Orthorhombic Ba3Ni2O5 from first principles

This crystal was built from Ba3Cu2O5 (Immm; itself a constructed crystal) by replacing Cu by Ni.

We optimised the atoms and lattice with plane-wave r2SCAN in VASP, keeping the symmetry. We then ran the hybrid HSE06 (VASP) on the result. For comparison we relaxed it with PBEsol (Quantum ESPRESSO) and the machine-learned potential CHGNet 0.3.0.

Computing times, on virtual CPUs of a shared Intel Xeon server
Method | k-points | One run
r2SCAN (VASP) | 8×8×8 | not given
PBEsol (Quantum ESPRESSO) | 8×8×8 | 5.1 min on 16 CPUs
HSE06 (VASP) | 4×4×4 | not given
CHGNet 0.3.0 | n/a | under 1 s on 1 CPU
PBEsol+DMFT (w2dynamics) | 10×10×10 | not given
One run is the wall time to compute the 10-atom cell from scratch, at fixed geometry with those k-points, plus any analysis of its bands, orbitals and charges, which differs between methods. DMFT's k-points and times are for primitive cells, which can have fewer atoms, and one run covers its bands and all the iterations of its loop.

r2SCAN tends to overstate a metal's moments. r2SCAN often misses the gap of magnetic compounds like this one. The density of states is a broadened average over interpolated bands, and can be 20% or more from the value at the Fermi level itself. The spins were started parallel, and another order may lie lower.

The crystal is orthorhombic (Immm). Its primitive cell in fractional coordinates:
a, b, c = 3.879, 3.955, 10.682 Å; α, β, γ = 100.67°, 100.46°, 90°
O 0.5 0.5 0
O 0.6838 0.6838 0.3677
O 0.3162 0.3162 0.6323
O 0.4054 0.9054 0.8108
O 0.5946 0.0946 0.1892
Ni 0.5926 0.5926 0.1852
Ni 0.4074 0.4074 0.8148
Ba 0 0 0
Ba 0.8168 0.8168 0.6337
Ba 0.1832 0.1832 0.3663

Formation energy (eV/atom): r2SCAN gives −2.140, PBEsol gives −1.930
Spin moment per atom (μB): r2SCAN gives 0.10, PBEsol gives 0.07, HSE06 gives 0.00
Volume per atom (Å³): r2SCAN gives 15.83, PBEsol gives 15.47, CHGNet 0.3.0 gives 17.04
Density of states at E_F (states/eV per atom): r2SCAN gives 0.35, PBEsol gives 0.69

It has no band gap in r2SCAN, and the states at the Fermi level are mainly Ni d and O p. Dynamical mean-field theory (PBEsol+DMFT in w2dynamics; U = 8.9 eV and J = 0.93 eV on Ni d; a static U of 8 eV on O p) describes the paramagnet at 600 K. Such results depend on U and J, and a gap is typically 0.6 eV off. The paramagnet is an insulator, whose states are 38% Ni d just below the gap and 42% just above. It has a gap of about 0.7 eV and unscreened d moments of up to 1.8 μB.

At 0 K, CHGNet 0.3.0 finds it unstable, with imaginary vibration at the zone centre (down to 150i cm⁻¹).